Relaxed structures: P63/mmc MnAs(10-10) on Im-3m Nb(110)

4 cells of MnAs(10-10) on 11 of Nb(110), with [1-210] along [3-3-1]; the film is strained by +3.8% and −4.3% in the plane and +0.3% along its normal. The learned potential PET-MAD placed the film on the substrate, for up to three pairs of terminations. DFT then relaxed up to 6 Å on each side of the interface, with the rest of the substrate held and the rest of the film rigid, and the same atoms of each slab alone.

The interface (32 As, 32 Mn and 55 Nb atoms), relaxed in r2SCAN+rVV10:
119
Lattice="-6.6568 2.6897 0 -4.7548 -10.759 0 0 0 36" pbc="T T F"
Nb -8.561 -8.073 6.558
Nb -5.708 -8.073 6.558
Nb -9.512 -5.383 6.558
Nb -6.659 -5.383 6.558
Nb -3.806 -5.383 6.558
Nb -7.61 -2.694 6.558
Nb -4.757 -2.694 6.558
Nb -1.904 -2.694 6.558
Nb -5.708 -0.004 6.558
Nb -2.855 -0.004 6.558
Nb -0.003 -0.004 6.558
Nb -6.659 -9.416 8.783
Nb -10.463 -6.726 8.783
Nb -7.61 -6.726 8.783
Nb -4.757 -6.726 8.783
Nb -8.561 -4.036 8.783
Nb -5.708 -4.036 8.783
Nb -2.855 -4.036 8.783
Nb -6.659 -1.346 8.783
Nb -3.806 -1.346 8.783
Nb -0.953 -1.346 8.783
Nb -4.757 1.343 8.783
Nb -8.559 -8.069 11.13
Nb -5.706 -8.069 11.13
Nb -9.51 -5.38 11.13
Nb -6.657 -5.38 11.13
Nb -3.804 -5.379 11.13
Nb -7.608 -2.69 11.13
Nb -4.755 -2.69 11.13
Nb -1.902 -2.69 11.13
Nb -5.706 0 11.13
Nb -2.853 0 11.13
Nb 0 0 11.13
Nb -0.926 -1.327 13.348
Nb -4.779 1.329 13.348
Nb -6.681 -9.386 13.381
Nb -10.505 -6.681 13.432
Nb -7.644 -6.671 13.415
Nb -2.815 -4.085 13.414
Nb -6.611 -1.386 13.432
Nb -3.778 -1.37 13.381
Nb -4.776 -6.693 13.452
Nb -5.684 -4.064 13.452
Nb -8.558 -4.034 13.473
Nb -8.74 -8.204 15.571
Nb -1.718 -2.551 15.572
Nb -5.884 -7.97 15.701
Nb -4.572 -2.785 15.699
Nb -2.852 0.003 15.711
Nb -9.529 -5.365 15.8
Nb -7.585 -2.699 15.798
Nb -5.622 0.001 15.82
Nb -0.081 0.002 15.819
Nb -3.833 -5.458 15.874
Nb -6.626 -5.296 15.874
As -7.849 -6.984 17.56
As -2.607 -3.774 17.56
As -4.55 -8.831 17.703
As -5.906 -1.93 17.702
Mn -7.098 -9.418 18.263
Mn -3.356 -1.34 18.259
Mn -10.139 -8.196 18.498
Mn -6.973 0.122 18.505
Mn -5.627 -6.722 18.582
Mn -4.826 -4.035 18.588
Mn -9.118 -5.292 18.82
Mn -7.997 -2.784 18.812
As -1.194 -0.563 19.586
As -4.507 0.561 19.586
As -3.579 -5.99 19.778
As -6.877 -4.772 19.777
As -6.426 -8.103 20.652
As -4.028 -2.656 20.653
As -9.75 -6.786 20.752
As -7.366 -1.292 20.751
Mn -5.358 -10.09 21.803
Mn -8.656 -8.777 21.771
Mn -4.173 -7.426 21.833
Mn -6.283 -3.336 21.833
Mn -1.8 -1.986 21.771
Mn -5.098 -0.673 21.803
Mn -7.481 -6.098 21.853
Mn -2.974 -4.665 21.854
As -5.228 -5.382 22.906
As -8.556 -4.037 22.906
As -2.851 -0.002 22.906
As -6.179 1.343 22.906
As -4.753 -8.744 23.988
As -8.081 -7.399 23.988
As -2.375 -3.364 23.988
As -5.704 -2.019 23.988
Mn -7.011 -9.416 25.069
Mn -10.339 -8.071 25.069
Mn -5.822 -6.726 25.069
Mn -9.151 -5.382 25.069
Mn -4.634 -4.037 25.069
Mn -7.962 -2.692 25.069
Mn -3.445 -1.347 25.069
Mn -6.773 -0.002 25.069
As -3.564 -6.054 26.151
As -6.892 -4.709 26.151
As -1.186 -0.675 26.151
As -4.515 0.67 26.151
As -6.417 -8.071 27.232
As -9.745 -6.726 27.232
As -4.039 -2.692 27.232
As -7.368 -1.347 27.232
Mn -5.347 -10.089 28.314
Mn -8.675 -8.744 28.314
Mn -4.158 -7.399 28.314
Mn -7.487 -6.054 28.314
Mn -2.97 -4.709 28.314
Mn -6.298 -3.364 28.314
Mn -1.781 -2.019 28.314
Mn -5.109 -0.675 28.314
As -5.228 -5.382 29.395
As -8.556 -4.037 29.395
As -2.851 -0.002 29.395
As -6.179 1.343 29.395

The strained slab of P63/mmc MnAs(10-10) alone (32 As and 32 Mn atoms), relaxed in r2SCAN+rVV10:
64
Lattice="-6.6568 2.6897 0 -4.7548 -10.759 0 0 0 25.6" pbc="T T F"
As -4.748 -8.745 6.794
As -8.077 -7.4 6.794
As -2.371 -3.365 6.794
As -5.7 -2.02 6.794
Mn -6.979 -9.344 7.952
Mn -10.307 -7.999 7.952
Mn -5.846 -6.8 7.951
Mn -9.175 -5.455 7.951
Mn -4.601 -3.964 7.952
Mn -7.93 -2.62 7.952
Mn -3.469 -1.42 7.951
Mn -6.797 -0.075 7.951
As -3.56 -6.055 8.917
As -6.888 -4.71 8.917
As -1.182 -0.675 8.917
As -4.511 0.67 8.917
As -6.412 -8.071 10.116
As -9.741 -6.726 10.116
As -4.035 -2.692 10.116
As -7.363 -1.347 10.116
Mn -5.346 -10.098 11.154
Mn -8.674 -8.753 11.154
Mn -4.151 -7.389 11.155
Mn -7.48 -6.045 11.155
Mn -2.968 -4.719 11.154
Mn -6.296 -3.374 11.154
Mn -1.774 -2.01 11.155
Mn -5.102 -0.665 11.155
As -5.224 -5.381 12.259
As -8.552 -4.037 12.259
As -2.846 -0.002 12.259
As -6.175 1.343 12.259
As -4.748 -8.744 13.341
As -8.077 -7.399 13.341
As -2.371 -3.364 13.341
As -5.699 -2.019 13.341
Mn -7.007 -9.416 14.422
Mn -10.335 -8.071 14.422
Mn -5.818 -6.726 14.422
Mn -9.147 -5.381 14.422
Mn -4.63 -4.037 14.422
Mn -7.958 -2.692 14.422
Mn -3.441 -1.347 14.422
Mn -6.769 -0.002 14.422
As -3.56 -6.054 15.504
As -6.888 -4.709 15.504
As -1.182 -0.674 15.504
As -4.511 0.67 15.504
As -6.412 -8.071 16.585
As -9.741 -6.726 16.585
As -4.035 -2.692 16.585
As -7.364 -1.347 16.585
Mn -5.343 -10.088 17.666
Mn -8.671 -8.744 17.666
Mn -4.154 -7.399 17.666
Mn -7.482 -6.054 17.666
Mn -2.965 -4.709 17.666
Mn -6.294 -3.364 17.666
Mn -1.777 -2.019 17.666
Mn -5.105 -0.674 17.666
As -5.224 -5.381 18.748
As -8.552 -4.037 18.748
As -2.846 -0.002 18.748
As -6.175 1.343 18.748
